Relaxed structures: Ibam Ba2ZnSb2(110) on P-3m1 SnSe2(0001)

2 cells of Ba2ZnSb2(110) on 8 of SnSe2(0001), with [001] along [1-100]; the film is strained by −3.5% and −4.7% in the plane and +3.8% along its normal. The learned potential PET-MAD placed the film on the substrate, for up to three pairs of terminations. DFT then relaxed up to 6 Å on each side of the interface, with the rest of the substrate held and the rest of the film rigid, and the same atoms of each slab alone.

The interface (32 Ba, 32 Sb, 64 Se, 32 Sn and 16 Zn atoms), relaxed in r2SCAN+rVV10:
176
Lattice="0 6.6416 0 -15.338 0 0 0 0 64" pbc="T T F"
Se -13.413 1.112 7.275
Se -9.579 1.112 7.275
Se -5.744 1.112 7.275
Se -1.91 1.112 7.275
Se -15.331 4.433 7.275
Se -11.496 4.433 7.275
Se -7.662 4.433 7.275
Se -3.827 4.433 7.275
Sn -15.33 0.003 8.842
Sn -11.496 0.003 8.842
Sn -7.661 0.003 8.842
Sn -3.827 0.003 8.842
Sn -13.413 3.324 8.842
Sn -9.578 3.324 8.842
Sn -5.744 3.324 8.842
Sn -1.909 3.324 8.842
Se -15.333 2.217 10.416
Se -11.499 2.217 10.416
Se -7.664 2.217 10.416
Se -3.83 2.217 10.416
Se -13.416 5.537 10.416
Se -9.581 5.537 10.416
Se -5.747 5.537 10.416
Se -1.912 5.537 10.416
Se -13.421 1.107 13.449
Se -9.586 1.107 13.449
Se -5.752 1.107 13.449
Se -1.917 1.107 13.449
Se -11.504 4.428 13.449
Se -7.669 4.428 13.449
Se -3.834 4.428 13.449
Se 0 4.428 13.449
Sn -11.504 0 15.024
Sn -7.669 0 15.024
Sn -3.834 0 15.024
Sn 0 0 15.024
Sn -13.421 3.321 15.024
Sn -9.586 3.321 15.024
Sn -5.752 3.321 15.024
Sn -1.917 3.321 15.024
Se -11.504 2.214 16.6
Se -7.669 2.214 16.6
Se -3.834 2.214 16.6
Se 0 2.214 16.6
Se -13.421 5.535 16.6
Se -9.586 5.535 16.6
Se -5.752 5.535 16.6
Se -1.917 5.535 16.6
Se -13.421 1.107 19.669
Se -9.586 1.107 19.669
Se -5.752 1.107 19.669
Se -1.917 1.107 19.669
Se -11.504 4.428 19.669
Se -7.669 4.428 19.669
Se -3.834 4.428 19.669
Se 0 4.428 19.669
Sn -11.504 0 21.245
Sn -7.669 0 21.245
Sn -3.834 0 21.245
Sn 0 0 21.245
Sn -13.421 3.321 21.245
Sn -9.586 3.321 21.245
Sn -5.752 3.321 21.245
Sn -1.917 3.321 21.245
Se -11.504 2.214 22.82
Se -7.669 2.214 22.82
Se -3.834 2.214 22.82
Se 0 2.214 22.82
Se -13.421 5.535 22.82
Se -9.586 5.535 22.82
Se -5.752 5.535 22.82
Se -1.917 5.535 22.82
Se -9.598 1.086 25.812
Se -3.894 4.417 25.848
Se -15.32 4.456 25.819
Se -13.438 1.136 25.858
Se -5.763 1.117 25.85
Se -1.93 1.12 25.864
Se -11.514 4.388 25.861
Se -7.661 4.366 25.886
Sn -1.913 3.355 27.346
Sn -15.322 0.02 27.409
Sn -9.604 3.243 27.402
Sn -13.457 3.353 27.422
Sn -11.513 6.625 27.383
Sn -7.672 6.625 27.381
Sn -3.882 6.636 27.384
Sn -5.757 3.3 27.476
Se -9.562 5.479 28.936
Se -1.942 5.568 28.951
Se -7.692 2.128 29.096
Se -11.539 2.197 29.063
Se -3.895 2.174 29.087
Se -15.327 2.265 29.09
Se -13.412 5.519 29.086
Se -5.765 5.546 29.072
Ba -9.764 0.68 31.439
Ba -2.079 3.676 31.422
Ba -5.448 0.511 32.094
Ba -13.134 3.863 32.12
Sb -1.97 0.406 32.244
Sb -9.669 3.95 32.247
Sb -12.551 0.584 33.502
Sb -4.88 3.781 33.487
Zn -2.942 2.039 34.17
Zn -10.619 2.336 34.188
Zn -10.632 5.481 34.186
Zn -2.966 5.519 34.174
Sb -8.438 0.572 34.716
Sb -0.765 3.805 34.709
Ba -0.131 0.487 35.261
Ba -7.798 3.889 35.25
Sb -3.534 0.496 36.297
Sb -11.201 3.875 36.316
Ba -11.212 0.525 37.011
Ba -3.543 3.846 37.011
Ba -6.637 0.526 37.921
Ba -14.306 3.847 37.921
Sb -14.279 0.536 38.735
Sb -6.61 3.857 38.735
Ba -2.372 0.523 39.653
Ba -10.041 3.843 39.653
Sb -9.366 0.502 40.12
Sb -1.697 3.822 40.12
Zn -15.007 2.171 40.807
Zn -7.356 2.196 40.794
Zn -15.025 5.517 40.794
Zn -7.338 5.492 40.807
Sb -5.331 0.548 41.479
Sb -13 3.869 41.479
Ba -12.329 0.524 41.95
Ba -4.66 3.844 41.95
Sb -0.421 0.515 42.866
Sb -8.09 3.836 42.866
Ba -8.063 0.525 43.677
Ba -0.394 3.846 43.677
Ba -3.488 0.526 44.587
Ba -11.157 3.847 44.587
Sb -11.13 0.536 45.401
Sb -3.461 3.857 45.401
Ba -14.56 0.523 46.319
Ba -6.891 3.843 46.319
Sb -6.216 0.502 46.786
Sb -13.885 3.822 46.786
Zn -11.858 2.171 47.474
Zn -4.207 2.196 47.46
Zn -11.876 5.517 47.46
Zn -4.189 5.492 47.474
Sb -2.181 0.548 48.145
Sb -9.85 3.869 48.145
Ba -9.18 0.524 48.616
Ba -1.511 3.844 48.616
Sb -12.61 0.515 49.532
Sb -4.941 3.836 49.532
Ba -4.914 0.525 50.343
Ba -12.583 3.846 50.343
Ba -0.338 0.526 51.253
Ba -8.008 3.847 51.253
Sb -7.989 0.526 52.047
Sb -0.32 3.847 52.047
Ba -11.497 0.524 52.997
Ba -3.828 3.844 52.997
Sb -3.141 0.524 53.439
Sb -10.81 3.845 53.439
Zn -8.785 2.145 54.062
Zn -1.116 2.228 54.064
Zn -8.785 5.548 54.064
Zn -1.116 5.466 54.062
Sb -14.456 0.526 54.803
Sb -6.787 3.847 54.803
Ba -6.15 0.524 55.208
Ba -13.819 3.845 55.208
Sb -9.553 0.528 56.139
Sb -1.884 3.848 56.139
Ba -1.789 0.528 56.771
Ba -9.458 3.849 56.771

The strained slab of Ibam Ba2ZnSb2(110) alone (32 Ba, 32 Sb and 16 Zn atoms), relaxed in r2SCAN+rVV10:
80
Lattice="0 6.6416 0 -15.338 0 0 0 0 38.4" pbc="T T F"
Ba -9.762 0.534 6.574
Ba -2.09 3.855 6.575
Sb -2.003 0.534 7.195
Sb -9.673 3.855 7.195
Ba -5.4 0.534 8.122
Ba -13.069 3.855 8.126
Sb -12.455 0.534 8.537
Sb -4.787 3.854 8.532
Zn -10.452 2.232 9.26
Zn -2.784 2.158 9.26
Zn -10.451 5.478 9.261
Zn -2.784 5.552 9.259
Sb -8.411 0.535 9.89
Sb -0.744 3.855 9.892
Ba -0.102 0.534 10.325
Ba -7.768 3.855 10.326
Sb -3.578 0.533 11.296
Sb -11.244 3.855 11.298
Ba -11.225 0.534 12.08
Ba -3.555 3.855 12.08
Ba -6.649 0.535 12.99
Ba -14.318 3.855 12.99
Sb -14.292 0.544 13.804
Sb -6.623 3.865 13.804
Ba -2.384 0.531 14.722
Ba -10.053 3.852 14.722
Sb -9.378 0.51 15.189
Sb -1.709 3.831 15.189
Zn -15.019 2.18 15.877
Zn -7.369 2.205 15.863
Zn -15.038 5.525 15.863
Zn -7.35 5.5 15.877
Sb -5.343 0.556 16.549
Sb -13.012 3.877 16.549
Ba -12.341 0.532 17.019
Ba -4.672 3.853 17.019
Sb -0.433 0.524 17.935
Sb -8.102 3.844 17.935
Ba -8.075 0.534 18.746
Ba -0.406 3.855 18.746
Ba -3.5 0.535 19.656
Ba -11.169 3.855 19.656
Sb -11.142 0.544 20.47
Sb -3.473 3.865 20.47
Ba -14.572 0.531 21.388
Ba -6.904 3.852 21.388
Sb -6.228 0.51 21.855
Sb -13.898 3.831 21.855
Zn -11.87 2.18 22.543
Zn -4.219 2.205 22.529
Zn -11.888 5.525 22.529
Zn -4.201 5.5 22.543
Sb -2.194 0.556 23.215
Sb -9.863 3.877 23.215
Ba -9.192 0.532 23.686
Ba -1.523 3.853 23.686
Sb -12.622 0.524 24.601
Sb -4.953 3.844 24.601
Ba -4.926 0.534 25.412
Ba -12.595 3.855 25.412
Ba -0.351 0.535 26.322
Ba -8.02 3.855 26.322
Sb -8.001 0.535 27.116
Sb -0.332 3.856 27.116
Ba -11.509 0.532 28.067
Ba -3.84 3.853 28.067
Sb -3.153 0.532 28.508
Sb -10.822 3.853 28.508
Zn -8.798 2.154 29.131
Zn -1.129 2.236 29.133
Zn -1.129 5.474 29.131
Zn -8.797 5.557 29.133
Sb -14.468 0.534 29.872
Sb -6.799 3.855 29.872
Ba -6.162 0.532 30.277
Ba -13.831 3.853 30.277
Sb -9.565 0.536 31.208
Sb -1.896 3.857 31.208
Ba -1.801 0.536 31.84
Ba -9.47 3.857 31.84
